Relaxed crystal structures

ScNi8P2 (C2/m), relaxed in r2SCAN:
{"group": "C2/m", "cell": {"a": 10.538, "b": 3.6, "c": 8.361, "beta": 126.48}, "sites": [["Sc", "2a", 0, 0, 0], ["Ni", "4i", 0.037, 0, 0.3831], ["Ni", "4i", 0.2432, 0, 0.885], ["Ni", "4i", 0.3178, 0, 0.6494], ["Ni", "4i", 0.3399, 0, 0.3668], ["P", "4i", 0.4302, 0, 0.1952]]}

Sc2SnP (P63/mmc), relaxed in r2SCAN:
{"group": "P6_3/mmc", "cell": {"a": 3.685, "c": 14.767}, "sites": [["Sc", "4f", "1/3", "2/3", 0.0993], ["Sn", "2d", "1/3", "2/3", 0.75], ["P", "2a", 0, 0, 0]]}
